Relaxed structures: amorphous SiO2/HfO2 with an oxide layer of 75% Nd and 25% Ac

Each slab has the added oxide between SiO2 below and HfO2 above. Learned potentials melted, quenched and relaxed it. DFT then relaxed only its middle, for up to 12 steps.

A slab (Ac2Hf24Nd6O108Si24), relaxed in r2SCAN:
164
Lattice="10.5 0 0 0 10.5 0 0 0 29" pbc="T T F"
O 8.869 8.301 5.1
O 10.175 5.834 5.221
O 6.502 7.397 5.347
O 6.655 10.052 5.35
O 0.759 0.532 5.357
O 0.396 3.266 5.403
O 6.299 2.237 5.486
O 8.28 4 5.501
O 0.887 8.255 5.662
Si 7.415 8.677 5.744
Si 10.03 7.358 5.787
Si 9.808 4.388 5.895
O 5.803 4.938 5.899
Si 6.811 3.659 6.093
Si 0.844 1.93 6.208
Si 6.358 0.833 6.331
Si 0.954 9.727 6.343
Si 6.037 6.415 6.542
O 2.39 1.992 6.771
O 4.859 0.7 7.047
O 2.43 9.941 7.011
O 7.738 0.859 7.23
O 4.779 7.23 7.184
O 10.222 1.77 7.407
O 9.678 7.114 7.351
O 7.6 8.695 7.386
O 10.159 9.803 7.365
Si 3.263 0.778 7.481
O 9.866 4.404 7.51
O 6.827 3.411 7.689
O 7.197 6.24 7.701
Si 9.21 0.554 7.877
Si 8.287 7.394 8.119
O 2.878 5.903 8.251
O 4.265 3.652 8.508
Si 3.914 7.117 8.527
O 1.492 3.715 8.841
O 2.804 8.278 8.78
Si 5.814 3.312 8.995
Si 10.477 4.301 8.959
Si 2.94 4.449 8.995
O 3.293 0.918 9.09
O 8.996 0.484 9.496
O 6.024 1.802 9.531
O 0.089 5.723 9.74
O 8.566 7.487 9.703
O 9.382 3.478 9.817
O 4.89 7.156 9.78
O 0.9 0.495 9.929
O 0.549 8.238 10.162
Si 2.158 8.297 10.223
O 6.064 4.304 10.292
Si 2.418 0.649 10.413
Si 9.985 7.062 10.393
O 3.051 4.594 10.614
Si 10.024 0.402 10.785
Si 6.45 1.237 11.01
O 2.696 9.615 10.987
O 6.877 10.195 11.138
Si 9.038 2.99 11.309
O 2.511 7.099 11.295
O 7.652 2.262 11.48
O 2.636 1.635 11.635
Nd 5.852 8.257 11.596
O 10.165 1.874 11.652
Si 6.04 4.882 11.822
Si 3.16 5.675 11.787
O 7.321 5.965 11.844
O 9.763 9.856 11.941
O 5.249 1.465 12.02
O 9.76 6.801 11.989
O 4.747 5.93 12.113
O 9.304 4.215 12.368
Si 8.714 5.728 12.682
O 4.261 9.156 13.027
O 6.09 4.052 13.145
O 2.4 5.194 13.105
Nd 1.432 2.97 13.151
Hf 3.927 0.849 13.319
Ac 1.693 8.335 13.539
O 2.073 0.225 13.874
O 6.737 8.207 13.853
Nd 8.436 9.913 13.963
O 3.437 2.613 14.19
O 8.684 5.982 14.246
O 5.088 0.209 14.858
O 0.319 2.226 14.925
Nd 4.548 4.582 14.881
Hf 4.976 8.589 14.94
O 0.009 9.417 14.885
O 7.81 1.251 15.014
O 3.303 7.595 15.014
Hf 1.012 0.427 15.65
O 5.699 6.69 15.767
Hf 7.651 6.76 15.814
O 6.003 3.268 15.944
Hf 6.058 1.37 16.137
O 8.186 8.654 16.107
Nd 9.097 2.87 16.369
O 7.931 5.121 16.942
O 2.449 10.329 16.855
O 5.085 9.001 17.012
O 0.138 4.393 17.127
O 3.943 5.269 17.148
O 10.252 0.827 17.184
O 7.374 0.539 17.522
O 4.553 1.419 17.578
Hf 4.806 6.923 17.829
O 7.045 7.298 18.107
Hf 8.173 9.069 18.053
O 9.908 8.357 18.345
Hf 3.836 10.116 18.252
O 3.406 8.046 18.643
O 6.582 3.31 18.849
Ac 3.885 3.526 18.824
Hf 7.345 5.232 18.837
O 9.264 2.599 18.905
O 1.514 2.585 18.98
Hf 0.254 4.198 18.989
Hf 0.266 1.03 19.074
Hf 7.251 1.496 19.279
O 5.407 5.644 19.424
Nd 1.258 7.809 19.441
O 8.876 0.076 19.637
O 5.619 0.209 19.648
O 1.805 5.38 19.623
O 1.901 10.288 19.583
O 9.114 5.313 19.689
O 0.242 1.48 21.307
O 3.745 1.475 21.306
O 7.25 1.479 21.311
O 0.246 6.731 21.319
O 3.748 6.726 21.316
O 7.253 6.728 21.315
O 0.249 4.203 21.515
O 3.745 4.199 21.505
O 7.25 4.202 21.51
O 3.751 9.448 21.501
O 0.25 9.45 21.507
O 7.254 9.451 21.504
Hf 2 0.066 21.786
Hf 5.502 0.066 21.79
Hf 9.001 0.07 21.793
Hf 1.998 5.317 21.802
Hf 5.498 5.316 21.796
Hf 9 5.32 21.803
Hf 0.247 2.728 22.897
Hf 3.746 2.728 22.892
Hf 7.248 2.73 22.897
Hf 0.25 7.984 22.902
Hf 3.751 7.982 22.896
Hf 7.252 7.982 22.897
O 1.996 1.435 23.258
O 5.497 1.435 23.263
O 8.998 1.437 23.267
O 1.999 3.877 23.329
O 5.494 3.877 23.32
O 8.997 3.879 23.329
O 2 6.689 23.273
O 5.503 6.686 23.267
O 8.999 6.69 23.277
O 2.003 9.131 23.32
O 5.501 9.129 23.318
O 9.001 9.133 23.325

A slab (Ac2Hf24Nd6O108Si24), relaxed in r2SCAN:
164
Lattice="10.5 0 0 0 10.5 0 0 0 30" pbc="T T F"
O 4.819 0.511 5.485
O 2.461 5.691 5.649
O 5.513 8.206 5.637
O 10.147 10.12 5.726
O 2.208 0.648 5.813
O 3.628 3.132 5.839
O 5.112 5.533 5.826
O 7.657 6.452 5.791
O 1.726 8.403 5.752
O 7.354 10.024 5.753
O 10.402 6.494 6.019
Si 5.764 9.775 6.081
Si 3.611 1.467 6.162
Si 6.106 6.777 6.229
Si 1.202 9.896 6.232
Si 3.704 4.766 6.252
Si 1.471 6.856 6.287
Si 8.765 9.824 6.57
Si 8.962 6.721 6.761
O 8.879 8.307 7.166
O 5.441 9.821 7.688
O 8.666 0.412 7.76
O 3.866 1.414 7.762
O 6.324 6.992 7.835
O 1.096 9.805 7.836
O 8.414 3.063 7.907
O 3.632 4.993 7.872
O 1.766 6.825 7.896
O 8.94 5.704 8.041
Si 5.03 0.634 8.579
O 6.371 1.542 8.629
Si 7.987 1.631 8.557
Si 3.048 6.274 8.717
Si 8.961 4.293 8.837
O 4.09 7.516 8.916
O 0.04 3.918 9.198
Si 5.638 7.23 9.239
Si 1.194 10.261 9.409
O 0.825 1.356 9.544
O 2.694 3.201 9.65
Si 1.078 2.893 9.911
O 4.68 0.561 10.111
O 8.449 1.664 10.111
O 6.158 8.456 10.102
O 8.086 4.444 10.178
O 2.56 5.742 10.196
O 5.831 5.907 10.184
O 2.533 9.831 10.172
O 0.118 9.44 10.291
O 8.305 9.535 10.809
Si 2.696 4.247 10.914
O 8.179 6.887 10.857
Si 7.237 5.521 11.04
Si 7.381 8.314 11.179
O 1.21 3.68 11.397
Nd 0.565 6.838 11.623
Si 9.706 9.721 11.632
Si 5.017 0.64 11.684
Si 8.04 1.497 11.697
Si 2.664 9.508 11.815
O 6.607 0.686 11.909
O 2.586 7.891 12.003
O 3.783 4.41 12.084
O 9.388 0.675 12.303
O 4.254 1.914 12.31
O 4.241 9.813 12.253
O 7.914 2.845 12.478
O 6.764 5.361 12.534
O 6.743 8.237 12.629
O 9.842 8.456 12.597
O 1.556 10.309 12.63
Nd 4.811 6.894 12.682
Si 3.92 3.175 13.279
O 0.998 5.849 13.426
O 2.515 3.154 14.06
O 5.071 3.503 14.342
Nd 0.572 0.958 14.542
O 10.063 3.007 14.463
Nd 7.577 3.507 14.562
O 5.178 7.126 14.733
Ac 7.895 7.793 14.792
Hf 0.268 4.752 14.867
O 8.972 5.516 15.119
O 9.389 9.809 15.147
O 2.572 0.924 15.795
O 7.637 1.712 15.89
Nd 3.449 3.339 16.245
O 1.528 4.999 16.426
Ac 3.436 7.146 16.448
O 7.116 9.08 16.628
Hf 8.544 0.207 16.704
O 10.353 1.307 16.894
O 4.185 9.453 16.903
Si 3.409 0.356 17.046
O 4.691 5.077 17.025
O 4.497 1.563 17.384
O 1.515 7.196 18.06
O 2.293 0.379 18.321
Hf 6.005 8.829 18.323
O 2.204 3.39 18.404
O 4.708 7.318 18.433
O 9.684 9.691 18.402
O 7.272 0.289 18.501
O 10.123 3.739 18.458
O 7.198 7.003 18.457
Hf 0.641 1.915 18.568
O 6.555 3.499 18.593
Hf 0.934 5.259 18.551
Hf 5.701 5.491 18.702
Hf 5.805 1.653 19.007
Hf 0.417 8.402 19.259
O 9.911 6.488 19.351
O 4.839 10.174 19.404
O 9.678 1.502 19.871
Nd 8.409 3.521 20.003
O 4.412 4.93 20.017
Hf 3.104 0.182 20.243
Hf 8.189 7.141 20.217
Hf 8.476 10.434 20.186
O 4.289 1.978 20.267
Hf 3.05 3.606 20.276
O 6.973 8.824 20.378
O 1.545 5.03 20.462
O 1.791 9.1 20.516
O 1.742 1.776 20.573
O 7.13 5.435 20.593
O 7.082 1.643 20.661
O 9.523 8.716 20.726
O 2.911 0.062 22.299
O 8.166 0.059 22.317
O 2.909 3.549 22.298
O 8.162 3.55 22.316
O 2.905 7.048 22.298
O 8.157 7.053 22.316
O 0.383 0.051 22.504
O 5.637 0.055 22.508
O 0.38 3.55 22.503
O 5.636 3.552 22.508
O 0.377 7.049 22.499
O 5.631 7.054 22.502
Hf 1.497 1.802 22.785
Hf 6.751 1.803 22.802
Hf 1.493 5.3 22.782
Hf 6.747 5.302 22.798
Hf 1.492 8.8 22.781
Hf 6.746 8.803 22.799
Hf 9.416 0.05 23.899
Hf 4.159 0.055 23.887
Hf 9.414 3.547 23.899
Hf 4.156 3.551 23.889
Hf 9.411 7.048 23.898
Hf 4.155 7.051 23.887
O 2.863 8.804 24.25
O 0.063 1.799 24.319
O 2.866 1.806 24.26
O 5.306 1.802 24.321
O 8.12 1.802 24.278
O 0.059 5.299 24.317
O 2.862 5.303 24.255
O 5.302 5.304 24.316
O 8.116 5.301 24.272
O 0.059 8.796 24.314
O 5.301 8.802 24.318
O 8.117 8.802 24.272

A slab (Ac2Hf24Nd6O108Si24), relaxed in r2SCAN:
164
Lattice="10.5 0 0 0 10.5 0 0 0 29" pbc="T T F"
O 3.032 5.545 5.015
O 1.016 7.548 5.049
O 3.666 2.724 5.091
O 10.329 9.98 5.24
O 8.821 7.913 5.316
O 6.169 8.656 5.439
O 4.324 0.111 5.476
O 1.853 0.997 5.622
O 9.912 2.078 5.736
O 6.963 6.157 5.679
Si 2.386 6.914 5.696
O 3.54 8.05 5.677
Si 10.304 8.427 5.718
Si 3.625 4.202 5.781
Si 3.38 1.358 5.943
Si 7.364 7.682 5.983
Si 4.714 9.126 6.021
Si 0.332 0.782 6.058
O 5.187 4.408 6.148
O 7.902 3.769 6.168
O 10.488 4.592 6.46
Si 6.7 4.818 6.525
Si 9.413 3.357 6.603
O 2.556 3.998 7.004
O 1.871 6.428 7.18
O 10.494 8.426 7.348
Si 1.29 4.928 7.416
O 3.558 1.579 7.55
O 7.48 7.823 7.582
O 4.841 9.188 7.622
O 0.295 0.471 7.662
O 6.757 5.049 8.137
O 9.469 2.91 8.164
Si 10.331 9.633 8.437
O 4.723 3.605 8.764
Si 4.255 2.035 8.947
O 1.046 4.41 8.934
O 8.768 9.707 8.895
Si 7.645 8.519 9.041
Si 4.923 9.738 9.116
O 5.311 0.828 9.188
Si 5.979 4.479 9.423
Si 10.28 3.407 9.502
O 6.243 9.01 9.705
O 0.787 9.309 9.678
O 3.476 9.41 9.729
O 6.907 3.452 10.238
O 2.325 7.066 10.21
O 8.172 7.51 10.189
O 0.298 2.191 10.349
O 5.278 5.588 10.349
Si 2.147 8.639 10.325
O 3.485 2.119 10.418
O 9.564 4.57 10.402
Nd 2.964 4.956 10.651
O 10.086 6.873 11.73
Si 8.778 7.834 11.676
Si 6.971 3.004 11.813
Si 10.156 5.255 11.755
Si 4.061 1.609 11.924
O 1.97 9.234 11.857
O 4.232 0.009 12.056
Nd 10.128 0.901 12.105
O 8.216 2.062 12.079
O 5.566 2.174 12.13
O 1.195 4.952 12.119
O 9.117 9.338 12.087
Nd 5.718 6.446 12.558
O 6.66 4.282 12.767
O 3.83 4.966 12.81
Si 3.332 9.36 12.785
O 7.776 7.396 12.882
O 3.986 7.916 12.873
O 9.237 4.71 12.963
O 3.17 2.263 13.081
O 0.14 2.503 13.731
Si 9.661 3.718 14.152
Nd 2.223 5.669 14.217
O 2.82 9.937 14.207
Nd 5.078 3.557 14.338
O 0.101 10.068 14.443
Nd 8.62 8.78 14.594
O 8.293 3.113 14.846
O 5.32 5.936 14.97
O 7.856 0.471 15.137
Ac 1.993 1.717 15.229
O 10.463 4.677 15.214
O 5.878 8.917 15.202
O 4.871 1.406 15.332
O 0.142 7.449 15.446
Hf 1.48 8.979 15.394
O 2.949 7.487 15.584
O 3.062 4.088 15.682
Si 8.5 1.818 15.82
Hf 6.004 0.145 16.176
Hf 4.825 7.364 16.156
O 8.094 7.11 16.321
O 9.967 1.952 16.461
Hf 9.883 6.037 16.681
O 1.811 10.169 16.845
O 7.33 1.941 16.968
O 1.069 5.153 17.6
Hf 2.943 4.431 17.728
O 8.893 4.406 17.679
O 5.731 8.77 17.727
O 8.408 9.78 17.698
O 1.964 2.611 17.857
O 5.098 3.853 17.882
O 4.224 6.235 17.887
O 5.035 0.875 18.067
Hf 0.016 3.173 18.121
Hf 7.692 7.969 18.102
Hf 6.322 2.438 18.534
O 9.425 6.864 18.58
O 10.084 1.511 19.125
Ac 1.806 0.232 19.18
O 6.9 6.418 19.2
Hf 5.217 5.281 19.43
Hf 8.826 0.056 19.544
Hf 8.653 5.269 19.544
Hf 5.451 9.965 19.465
O 6.953 1.049 19.788
O 3.505 4.266 19.801
O 6.924 3.943 19.875
O 10.241 4.047 19.921
O 3.66 9.329 19.942
O 7.193 9.005 19.965
O 10.392 9.403 19.955
O 1.737 5.209 21.619
O 5.247 5.209 21.615
O 8.743 5.208 21.619
O 1.741 10.462 21.619
O 5.248 10.464 21.614
O 8.751 10.458 21.623
O 1.741 2.685 21.808
O 5.244 2.688 21.808
O 8.742 2.68 21.808
O 1.746 7.937 21.811
O 5.249 7.939 21.799
O 8.752 7.934 21.81
Hf 3.492 3.805 22.101
Hf 6.995 3.805 22.102
Hf 10.491 3.804 22.101
Hf 3.498 9.056 22.097
Hf 7.002 9.057 22.097
Hf 10.498 9.057 22.108
Hf 1.744 1.22 23.2
Hf 5.246 1.222 23.198
Hf 8.744 1.22 23.204
Hf 1.742 6.471 23.2
Hf 5.245 6.474 23.192
Hf 8.745 6.469 23.201
O 3.493 2.373 23.628
O 6.993 2.374 23.632
O 10.492 2.372 23.628
O 3.493 5.184 23.565
O 6.996 5.183 23.571
O 10.493 5.18 23.571
O 3.499 7.623 23.622
O 6.993 7.624 23.623
O 10.495 7.622 23.636
O 3.5 10.432 23.565
O 6.996 10.433 23.567
O 10.499 10.431 23.58

A slab (Ac2Hf24Nd6O108Si24), relaxed in r2SCAN:
164
Lattice="10.5 0 0 0 10.5 0 0 0 29" pbc="T T F"
O 9.397 2.346 5.052
O 0.727 4.237 5.086
O 8.346 4.826 5.059
O 1.41 1.772 5.522
Si 9.644 3.925 5.454
O 10.32 10.194 5.543
O 3.377 3.662 5.73
O 6.551 6.678 5.666
Si 10.37 1.303 5.838
Si 1.814 3.294 5.932
O 2.364 9.515 6.047
Si 7.235 5.285 6.176
O 6.019 4.172 6.321
O 4.699 8.564 6.271
Si 0.819 9.331 6.498
O 4.219 6.012 6.591
Si 4.443 4.417 6.713
Si 5.361 7.169 6.658
O 0.429 7.787 6.826
O 9.6 4.135 7.041
Si 3.451 9.07 7.175
O 9.992 1.498 7.42
O 1.483 3.366 7.53
O 7.773 5.666 7.685
O 2.749 7.837 8.013
O 0.869 9.965 7.998
O 4.112 3.984 8.238
Si 0.24 4.218 8.16
Si 1.226 7.245 8.175
O 5.928 7.349 8.186
O 4.053 10.207 8.178
O 0.948 5.666 8.271
Si 10.428 0.563 8.673
Si 7.239 6.622 8.856
O 8.963 0.246 9.347
O 8.507 7.429 9.442
O 10.3 3.601 9.565
O 0.643 7.703 9.619
O 6.255 0.008 9.675
Si 4.595 0.206 9.659
O 4.439 1.85 9.722
Si 3.886 3.341 9.695
O 0.901 1.23 9.768
O 6.669 5.712 10.057
O 2.349 3.426 10.171
Si 7.652 0.573 10.277
Si 0.919 2.728 10.344
Si 9.808 7.239 10.471
O 7.481 2.136 10.728
O 3.781 10.015 10.838
O 4.547 4.338 10.854
Si 5.892 5.157 11.298
O 9.852 5.886 11.292
O 9.765 8.523 11.487
O 7.99 10.431 11.734
O 0.518 2.682 11.893
O 7.226 7.973 12.076
O 6.68 4.134 12.239
Si 7.191 2.535 12.301
Si 8.466 9.015 12.27
O 5.361 6.297 12.375
Nd 2.579 9.014 12.55
O 2.864 2.294 13.031
Si 5.955 7.719 13.049
O 1.099 0.273 13.142
O 6.087 1.664 13.077
Si 1.3 1.871 13.114
O 4.867 8.858 13.229
O 8.452 2.715 13.275
Nd 9.843 4.614 13.292
Nd 3.855 4.401 13.545
O 1.605 5.107 13.899
O 8.78 9.029 13.865
O 1.113 7.744 13.964
O 0.618 2.647 14.339
Nd 4.291 1.01 14.398
O 3.572 6.664 14.382
O 8.809 6.288 14.494
Si 1.945 6.525 14.647
O 6.606 7.622 14.6
Si 8.293 7.761 14.845
O 2.908 9.574 14.837
O 4.813 3.167 15.051
Nd 0.45 9.665 15.396
Ac 7.229 2.468 15.569
O 9.217 3.808 15.77
Nd 4.447 8.379 15.909
O 5.582 0.148 16.174
O 9.346 1.051 16.232
O 1.781 6.491 16.242
O 8.896 8.24 16.238
O 1.69 1.047 16.299
Hf 0.276 2.604 16.298
Ac 9.014 5.737 17.276
O 0.756 4.19 17.589
O 6.841 4.175 17.694
O 6.886 6.982 17.899
O 3.922 7.055 17.911
O 3.635 9.697 17.866
O 0.325 9.756 17.871
O 7.24 1.454 18
O 3.781 4.513 18.007
O 3.74 1.763 18.067
Hf 5.321 0.514 18.17
Hf 9.121 0.552 18.247
Hf 2.094 5.772 18.179
Hf 2.03 0.5 18.302
O 0.239 1.798 18.271
O 0.366 6.911 18.266
Hf 5.469 5.56 18.427
O 5.683 9.409 19.331
O 8.752 9.393 19.273
O 8.993 4.155 19.369
Hf 7.248 3.042 19.483
Hf 0.182 8.346 19.517
Hf 3.722 8.346 19.53
Hf 3.724 3.144 19.575
Hf 0.287 3.299 19.619
Hf 7.249 8.05 19.575
O 1.993 4.345 19.815
O 1.98 9.482 19.761
O 5.5 1.705 19.949
O 5.549 4.23 19.922
O 8.928 1.658 19.999
O 2.046 1.763 19.998
O 2.202 6.962 19.955
O 5.452 6.92 20.056
O 8.959 7.018 20.051
O 0.247 2.879 21.659
O 3.753 2.875 21.656
O 7.254 2.877 21.657
O 0.246 8.13 21.671
O 3.753 8.127 21.669
O 7.254 8.129 21.67
O 3.755 0.348 21.854
O 7.256 0.348 21.857
O 0.254 0.35 21.857
O 0.256 5.603 21.864
O 3.756 5.601 21.86
O 7.257 5.602 21.862
Hf 2.005 1.464 22.14
Hf 5.507 1.463 22.14
Hf 9.004 1.466 22.142
Hf 2.005 6.716 22.154
Hf 5.507 6.715 22.153
Hf 9.005 6.719 22.157
Hf 0.255 4.127 23.246
Hf 3.756 4.126 23.243
Hf 7.256 4.126 23.245
Hf 3.755 9.382 23.249
Hf 0.254 9.383 23.252
Hf 7.255 9.381 23.251
O 2.004 2.833 23.61
O 5.505 2.832 23.612
O 9.004 2.834 23.617
O 2.002 8.087 23.624
O 5.504 8.086 23.625
O 9.002 8.087 23.632
O 2.006 0.029 23.671
O 5.504 0.028 23.672
O 9.005 0.03 23.674
O 2.009 5.274 23.677
O 5.505 5.273 23.675
O 9.007 5.275 23.678

A slab (Ac2Hf24Nd6O108Si24), relaxed in r2SCAN:
164
Lattice="10.5 0 0 0 10.5 0 0 0 30" pbc="T T F"
O 6.332 1.3 5.442
O 9.19 0.723 5.463
O 3.861 0.31 5.606
O 1.359 10.039 5.689
O 3.289 8.157 5.869
O 3.444 5.372 6.022
Si 7.74 1.018 6.217
Si 10.483 0.13 6.334
Si 4.929 1.329 6.296
Si 2.856 9.693 6.252
O 4.402 2.863 6.376
Si 3.821 6.833 6.648
O 5.456 6.79 6.666
O 7.414 4.981 6.935
O 1.947 3.514 7.021
Si 3.469 4.04 6.971
O 8.003 7.577 7.032
O 7.447 10.14 6.998
O 0.426 1.409 7.204
O 7.867 2.301 7.203
O 9.841 3.925 7.169
O 9.927 9.384 7.207
Si 6.879 6.454 7.36
Si 0.567 2.962 7.596
Si 8.284 3.799 7.631
Si 8.409 9.022 7.636
O 5.157 0.792 7.83
O 3.045 9.826 7.882
O 3.082 6.84 8.127
O 3.98 4.497 8.477
O 5.314 8.679 8.65
Si 4.472 10.071 8.655
O 6.716 6.516 8.979
O 0.556 2.949 9.214
O 8.104 3.951 9.223
O 8.279 9.181 9.229
Si 3.28 5.718 9.277
O 8.171 1.265 9.727
Si 5.643 7.485 9.776
O 2.026 5.059 10.043
O 4.304 0.322 10.079
Si 7.607 2.712 10.228
O 5.932 2.585 10.293
O 4.304 6.534 10.26
O 3.057 2.688 10.431
Si 1.584 3.492 10.377
Si 8.662 10.353 10.375
Si 4.483 1.869 10.643
O 10.266 10.373 10.752
O 6.047 8.047 11.191
O 8.354 2.974 11.647
O 9.309 5.386 11.556
O 1.783 8.785 11.581
O 0.637 3.394 11.697
O 7.869 10 11.713
Si 0.854 10.017 11.941
Si 9.613 3.956 12.146
O 4.583 1.51 12.226
O 1.839 0.811 12.35
Ac 8.268 7.291 12.293
Nd 3.443 7.551 12.551
O 1.851 5.965 12.868
Si 3.304 0.874 13.089
O 10.453 9.843 13.327
Nd 6.271 9.982 13.348
O 3.901 9.93 13.502
O 9.648 3.83 13.778
O 5.672 7.891 13.756
O 7.17 5.795 14.143
Si 1.023 6.444 14.13
O 9.928 6.716 14.069
O 3.241 1.945 14.29
O 8.164 8.922 14.334
O 4.359 5.818 14.368
O 1.782 7.954 14.381
Si 5.804 6.535 14.639
Si 9.517 9.696 14.648
Ac 0.885 2.488 14.991
O 9.138 0.72 15.195
Nd 8.904 5.271 15.544
O 1.174 5.469 15.454
O 1.996 0.038 15.635
Si 1.572 8.992 15.66
O 10.403 8.97 15.869
O 6.171 10.416 15.853
Nd 4.131 1.074 16.254
O 5.82 6.775 16.251
Nd 3.381 5.787 16.405
Hf 7.655 1.027 16.55
O 6.269 2.506 16.624
O 9.643 3.303 16.618
O 2.66 3.28 16.659
O 2.486 8.16 16.699
Nd 6.097 8.489 17.807
O 8.139 9.997 17.9
O 4.123 9.908 18.127
O 8.162 7.275 18.228
O 4.477 4.528 18.284
O 7.802 4.532 18.254
O 7.909 1.935 18.448
O 4.127 7.172 18.37
O 0.778 7.313 18.434
O 0.882 9.87 18.404
O 4.378 1.962 18.454
O 0.873 2.27 18.529
Hf 2.747 3.199 18.631
Hf 9.504 3.235 18.6
Hf 6.138 3.314 18.611
Hf 9.677 8.65 18.634
Hf 2.587 8.615 18.709
O 2.386 4.897 19.606
O 9.817 4.859 19.73
Hf 7.846 6.004 19.795
Hf 4.412 0.548 19.927
Hf 0.882 0.73 19.931
Hf 4.469 5.952 19.895
O 6.162 10.013 19.852
Hf 7.838 0.575 19.979
Hf 0.847 6.13 20.002
O 6.161 4.762 20.127
O 9.566 10.001 20.148
O 6.138 7.241 20.22
O 2.635 10.049 20.225
O 6.146 2.052 20.343
O 9.588 2.046 20.381
O 2.646 2.057 20.392
O 2.612 7.332 20.423
O 9.571 7.362 20.394
O 0.871 0.907 22.036
O 4.367 0.908 22.038
O 7.87 0.908 22.037
O 0.871 6.158 22.04
O 4.368 6.157 22.041
O 7.867 6.159 22.041
O 0.868 3.429 22.229
O 4.369 3.43 22.233
O 7.869 3.43 22.231
O 0.868 8.679 22.231
O 4.372 8.682 22.23
O 7.868 8.679 22.234
Hf 2.618 2.312 22.521
Hf 6.118 2.313 22.521
Hf 9.619 2.312 22.521
Hf 2.62 7.562 22.524
Hf 6.117 7.561 22.527
Hf 9.619 7.562 22.525
Hf 0.869 4.895 23.619
Hf 4.368 4.896 23.622
Hf 7.869 4.896 23.62
Hf 0.869 10.146 23.617
Hf 4.37 10.146 23.619
Hf 7.87 10.145 23.62
O 2.617 0.936 23.994
O 6.12 0.93 23.989
O 9.619 0.932 23.99
O 2.616 3.744 24.048
O 9.619 3.742 24.049
O 2.619 6.186 23.997
O 6.116 6.181 23.996
O 9.619 6.183 23.994
O 2.62 8.996 24.047
O 6.12 3.74 24.05
O 6.118 8.99 24.055
O 9.62 8.992 24.052

A slab (Ac2Hf24Nd6O108Si24), relaxed in r2SCAN:
164
Lattice="10.5 0 0 0 10.5 0 0 0 29" pbc="T T F"
O 3.067 4.83 5.225
O 5.625 4.54 5.345
O 4.667 7.1 5.293
O 2.52 8.545 5.42
O 5.421 1.825 5.606
O 1.335 2.779 5.635
Si 4.436 5.567 5.739
O 4.965 9.688 5.738
O 0.708 10.421 5.677
O 0.04 7.7 5.755
O 9.241 5.176 5.865
Si 4.02 8.399 6.029
O 3.071 0.876 6.126
O 7.597 3.036 6.104
Si 1.106 8.886 6.137
Si 1.522 1.25 6.24
Si 5.995 3.208 6.21
Si 2.011 4.146 6.267
Si 4.64 0.647 6.371
Si 10.241 6.297 6.533
O 1.077 5.396 6.721
Si 8.636 4.002 6.835
O 4.352 5.691 7.36
O 9.753 3.099 7.576
O 2.792 3.655 7.62
O 5.402 3.393 7.734
O 3.855 8.33 7.659
O 1.115 1.322 7.785
O 1.316 8.785 7.764
O 5.012 0.699 7.956
O 7.817 4.798 7.991
O 9.558 6.74 7.952
Si 4.153 4.334 8.219
Si 10.461 2.067 8.594
Si 2.661 8.774 8.681
Si 8.626 5.834 8.921
O 9.396 1.142 9.347
Si 4.17 0.807 9.368
O 3.114 10.076 9.467
O 7.547 6.852 9.634
O 0.756 2.986 9.706
O 3.14 1.989 9.821
O 4.496 4.373 9.753
O 2.526 7.636 9.878
O 9.483 5.213 10.113
O 5.081 7.425 10.311
O 5.241 0.815 10.574
Si 1.74 2.147 10.659
Si 9.607 0.726 10.938
Si 6.573 7.041 10.893
O 0.882 0.796 11.002
Si 3.656 7.193 11.035
O 9.378 9.681 11.185
Si 4.908 4.598 11.284
O 6.202 5.544 11.558
O 3.59 5.593 11.578
Si 9.808 5.567 11.686
O 0.685 6.446 11.848
O 6.868 8.309 11.908
O 8.963 1.711 11.989
O 5.186 3.123 11.998
Ac 0.945 8.825 11.966
Si 5.168 1.438 12.073
O 2.134 2.794 12.109
O 3.373 8.092 12.313
O 10.217 4.181 12.393
O 8.593 6.312 12.43
O 6.418 0.622 12.785
O 3.826 1.03 12.916
Si 6.911 9.511 13.017
Nd 1.821 4.934 13.333
Si 2.567 1.927 13.526
Ac 8.774 3.104 13.911
O 8.264 9.575 13.941
O 1.321 1.124 14.121
O 5.824 8.997 14.148
O 3.698 5.82 14.22
O 1.457 8.819 14.27
O 3.057 3.138 14.448
Nd 7.464 6.777 14.431
O 6.955 4.612 14.527
Nd 3.652 7.959 14.69
O 0.064 4.844 14.994
Nd 0.084 10.086 15.425
Nd 4.866 4.383 15.487
Nd 6.869 0.11 15.694
O 9.38 7.106 15.823
O 8.897 1.366 15.886
O 5.638 1.964 15.944
O 5.564 6.851 15.866
Si 0.18 6.09 15.97
O 1.667 6.752 15.976
O 3.725 8.497 17.432
O 7.341 8.643 17.42
O 0.609 0.567 17.526
O 3.737 3.307 17.587
O 0.039 5.808 17.61
O 3.744 0.772 17.739
O 0.289 3.1 17.704
O 7.311 3.279 17.668
O 3.808 5.965 17.698
O 0.278 8.452 17.656
O 7.315 6.065 17.767
Hf 5.535 7.229 17.824
O 7.184 0.765 17.856
Hf 8.969 2.08 17.891
Hf 5.475 2.075 17.969
Hf 2.117 7.311 17.953
Hf 8.953 7.344 18.002
Hf 2.064 2.053 18.073
Hf 0.241 4.55 19.243
Hf 3.784 4.657 19.228
Hf 7.283 4.652 19.217
Hf 0.319 9.884 19.189
Hf 3.805 9.891 19.178
Hf 7.25 9.857 19.249
O 5.529 8.758 19.278
O 5.509 3.545 19.422
O 2.081 8.782 19.417
O 8.997 8.781 19.445
O 9.144 0.808 19.534
O 2.042 3.503 19.5
O 9.017 3.52 19.476
O 1.964 6.047 19.579
O 5.514 6.055 19.637
O 1.999 0.817 19.684
O 5.481 0.774 19.687
O 9.074 6.07 19.666
O 0.28 4.907 21.326
O 3.777 4.906 21.328
O 7.277 4.907 21.326
O 0.279 10.158 21.324
O 3.777 10.156 21.325
O 7.279 10.157 21.323
O 0.28 2.184 21.519
O 3.779 2.184 21.52
O 7.278 2.183 21.518
O 0.279 7.434 21.52
O 3.779 7.432 21.523
O 7.28 7.433 21.518
Hf 2.028 1.071 21.809
Hf 5.528 1.07 21.808
Hf 9.029 1.071 21.808
Hf 2.028 6.32 21.811
Hf 5.529 6.319 21.811
Hf 9.029 6.32 21.81
Hf 0.28 3.656 22.909
Hf 3.779 3.655 22.91
Hf 7.279 3.655 22.909
Hf 0.279 8.907 22.909
Hf 3.78 8.906 22.91
Hf 7.279 8.906 22.907
O 2.03 2.508 23.334
O 5.529 2.51 23.333
O 9.028 2.508 23.332
O 9.028 4.949 23.282
O 2.026 4.95 23.286
O 5.528 4.952 23.285
O 2.029 7.759 23.335
O 5.53 7.761 23.333
O 9.029 7.759 23.334
O 2.027 10.201 23.283
O 5.529 10.201 23.282
O 9.027 10.2 23.28
